Relaxed structures: Pbcn AlTaO4(010) on F-43m GaN(110)

2 cells of AlTaO4(010) on 3 of GaN(110), with [100] along [001]; the film is strained by +0.8% and +0.4% in the plane and −0.3% along its normal. The learned potential PET-MAD placed the film on the substrate, for up to three pairs of terminations. DFT then relaxed up to 6 Å on each side of the interface, with the rest of the substrate held and the rest of the film rigid, and the same atoms of each slab alone.

The interface (16 Al, 36 Ga, 36 N, 64 O and 16 Ta atoms), relaxed in r2SCAN+rVV10:
168
Lattice="0 4.4965 0 -9.5386 0 0 0 0 53.76" pbc="T T F"
N -9.536 3.362 6.642
N -6.356 3.362 6.642
N -3.177 3.362 6.642
Ga -7.947 2.466 6.87
Ga -4.767 2.466 6.87
Ga -1.588 2.466 6.87
Ga -9.537 0.015 8.2
Ga -6.357 0.015 8.2
Ga -3.177 0.015 8.2
N -7.947 1.116 8.24
N -4.768 1.116 8.24
N -1.588 1.116 8.24
N -6.358 3.382 9.824
N -3.179 3.382 9.824
N 0.001 3.382 9.824
Ga -7.948 2.258 9.851
Ga -4.768 2.258 9.851
Ga -1.589 2.258 9.851
Ga -6.359 0 11.417
Ga -3.179 0 11.417
Ga 0 0 11.417
N -7.949 1.124 11.417
N -4.769 1.124 11.417
N -1.59 1.124 11.417
Ga -7.949 2.248 13.007
Ga -4.769 2.248 13.007
Ga -1.59 2.248 13.007
N -6.359 3.372 13.007
N -3.179 3.372 13.007
N 0 3.372 13.007
Ga -6.359 0 14.597
Ga -3.179 0 14.597
Ga 0 0 14.597
N -7.949 1.124 14.597
N -4.769 1.124 14.597
N -1.59 1.124 14.597
Ga -7.949 2.248 16.187
Ga -4.769 2.248 16.187
Ga -1.59 2.248 16.187
N -6.359 3.372 16.187
N -3.179 3.372 16.187
N 0 3.372 16.187
Ga -6.359 0 17.776
Ga -3.179 0 17.776
Ga 0 0 17.776
N -7.949 1.124 17.776
N -4.769 1.124 17.776
N -1.59 1.124 17.776
Ga -1.598 2.264 19.331
N -9.529 3.363 19.339
Ga -7.936 2.249 19.364
Ga -4.779 2.235 19.394
N -6.354 3.382 19.398
N -3.199 3.369 19.358
Ga -9.537 0.028 20.887
N -1.602 1.108 20.859
Ga -3.193 4.496 20.936
N -7.931 1.132 20.957
N -4.783 1.135 21.022
Ga -6.354 4.489 21.012
Ga -1.559 2.221 22.45
N -0.004 3.369 22.427
Ga -7.98 2.287 22.533
N -3.174 3.305 22.507
Ga -4.772 2.244 22.672
N -6.371 3.398 22.695
Ga -3.049 0.046 23.935
N -1.546 1.114 23.933
Ga -0.082 4.484 23.954
N -8.108 1.203 24.098
Ga -6.41 0.22 24.183
N -4.655 1.029 24.23
O -0.195 3.14 25.653
O -2.696 0.075 25.948
Al -8.473 1.642 25.939
O -5.075 2.935 25.947
O -7.065 0.295 26.038
Al -3.975 1.501 26.021
Ta -1.392 3.757 27.053
O -9.51 0.759 27.212
O -2.827 2.36 27.271
O -7.657 2.484 27.334
Ta -6.098 3.722 27.251
O -4.725 0.681 27.455
O -2.203 0.279 28.739
O -0.571 2.847 28.715
O -7.03 0.316 28.829
O -5.314 2.812 28.857
Ta -8.558 1.543 28.956
Ta -3.714 1.518 28.993
Al -1.389 3.8 30.122
O -9.393 0.368 30.213
O -4.592 0.368 30.24
O -7.75 2.748 30.212
O -2.937 2.76 30.228
Al -6.172 3.813 30.176
O -6.997 0.354 31.515
O -2.228 0.354 31.515
O -5.339 2.762 31.515
O -0.57 2.762 31.515
Al -8.552 3.805 31.597
Al -3.783 3.805 31.597
Ta -6.167 1.555 32.758
Ta -1.397 1.555 32.758
O -9.363 0.327 32.972
O -4.593 0.327 32.972
O -7.742 2.787 32.973
O -2.973 2.787 32.973
O -6.976 0.546 34.381
O -2.207 0.546 34.381
O -5.361 2.57 34.382
O -0.591 2.57 34.382
Ta -8.552 3.803 34.593
Ta -3.783 3.803 34.593
O -9.366 0.503 35.846
O -4.597 0.503 35.846
Al -6.166 1.556 35.756
Al -1.397 1.556 35.756
O -7.737 2.608 35.844
O -2.968 2.608 35.844
O -6.982 0.503 37.121
O -2.212 0.503 37.121
O -5.352 2.609 37.122
O -0.583 2.609 37.122
Al -8.551 1.555 37.211
Al -3.782 1.555 37.211
Ta -6.167 3.804 38.374
Ta -1.398 3.804 38.374
O -9.361 0.545 38.585
O -4.592 0.545 38.585
O -7.743 2.566 38.586
O -2.974 2.566 38.586
O -6.978 0.324 39.995
O -2.209 0.324 39.995
O -5.356 2.788 39.995
O -0.587 2.788 39.995
Ta -8.552 1.556 40.209
Ta -3.783 1.556 40.209
Al -6.167 3.803 41.37
Al -1.398 3.803 41.37
O -9.382 0.354 41.452
O -4.613 0.354 41.452
O -7.723 2.759 41.454
O -2.954 2.759 41.454
O -7.003 0.358 42.729
O -2.234 0.358 42.729
O -5.332 2.756 42.728
O -0.563 2.756 42.728
Al -8.552 3.805 42.863
Al -3.782 3.805 42.863
Ta -6.166 1.555 43.926
Ta -1.396 1.555 43.926
O -9.4 0.31 44.223
O -4.631 0.31 44.223
O -7.704 2.807 44.226
O -2.935 2.807 44.226
O -7.071 0.588 45.6
O -2.302 0.588 45.6
O -5.262 2.526 45.601
O -0.493 2.526 45.601
Ta -8.548 3.801 45.955
Ta -3.779 3.801 45.955
Al -6.164 1.554 46.774
Al -1.395 1.554 46.774
O -4.847 0.364 47.127
O -0.078 0.364 47.127
O -7.481 2.745 47.128
O -2.712 2.745 47.128

The strained slab of Pbcn AlTaO4(010) alone (16 Al, 64 O and 16 Ta atoms), relaxed in r2SCAN+rVV10:
96
Lattice="0 4.4965 0 -9.5386 0 0 0 0 34.56" pbc="T T F"
O -7.245 0.374 6.643
O -2.476 0.374 6.643
O -5.109 2.751 6.643
O -0.34 2.751 6.643
Al -8.562 1.562 6.997
Al -3.792 1.562 6.997
Ta -6.177 3.81 7.81
Ta -1.407 3.81 7.81
O -9.466 0.597 8.176
O -4.696 0.597 8.176
O -7.659 2.529 8.175
O -2.889 2.529 8.175
O -7.023 0.313 9.542
O -2.254 0.313 9.542
O -5.333 2.813 9.541
O -0.564 2.814 9.541
Ta -8.562 1.562 9.84
Ta -3.793 1.562 9.84
Al -6.178 3.811 10.899
Al -1.409 3.811 10.899
O -9.399 0.363 11.042
O -4.63 0.363 11.042
O -7.727 2.764 11.042
O -2.957 2.764 11.042
O -7.007 0.36 12.311
O -2.237 0.36 12.311
O -5.349 2.768 12.311
O -0.58 2.768 12.311
Al -8.562 3.812 12.394
Al -3.792 3.812 12.394
Ta -6.176 1.562 13.554
Ta -1.407 1.562 13.554
O -9.372 0.334 13.768
O -4.603 0.334 13.768
O -7.752 2.793 13.769
O -2.982 2.793 13.769
O -6.986 0.552 15.177
O -2.217 0.552 15.177
O -5.37 2.576 15.178
O -0.601 2.576 15.178
Ta -8.562 3.81 15.389
Ta -3.792 3.81 15.389
O -9.376 0.51 16.642
O -4.606 0.51 16.642
Al -6.175 1.563 16.552
Al -1.406 1.563 16.552
O -7.747 2.615 16.641
O -2.977 2.615 16.641
O -6.991 0.509 17.917
O -2.222 0.509 17.917
O -5.361 2.616 17.918
O -0.592 2.616 17.918
Al -8.56 1.561 18.008
Al -3.791 1.561 18.008
Ta -6.177 3.81 19.17
Ta -1.408 3.81 19.17
O -9.371 0.552 19.382
O -4.602 0.552 19.382
O -7.753 2.572 19.382
O -2.983 2.572 19.382
O -6.987 0.331 20.792
O -2.218 0.331 20.792
O -5.366 2.794 20.791
O -0.597 2.794 20.791
Ta -8.562 1.563 21.005
Ta -3.793 1.563 21.005
O -9.392 0.36 22.248
O -4.622 0.36 22.248
Al -6.177 3.81 22.166
Al -1.407 3.81 22.166
O -7.733 2.766 22.251
O -2.964 2.766 22.251
O -7.013 0.365 23.525
O -2.243 0.365 23.525
O -5.342 2.763 23.525
O -0.572 2.763 23.525
Al -8.561 3.812 23.659
Al -3.792 3.812 23.659
Ta -6.175 1.562 24.722
Ta -1.406 1.562 24.722
O -9.41 0.317 25.019
O -4.64 0.317 25.019
O -7.713 2.814 25.022
O -2.944 2.814 25.022
O -7.081 0.594 26.397
O -2.312 0.594 26.397
O -5.272 2.533 26.397
O -0.503 2.533 26.397
Ta -8.557 3.808 26.752
Ta -3.788 3.808 26.752
Al -6.174 1.561 27.57
Al -1.404 1.561 27.57
O -4.857 0.371 27.924
O -0.087 0.371 27.924
O -7.49 2.752 27.924
O -2.721 2.752 27.924
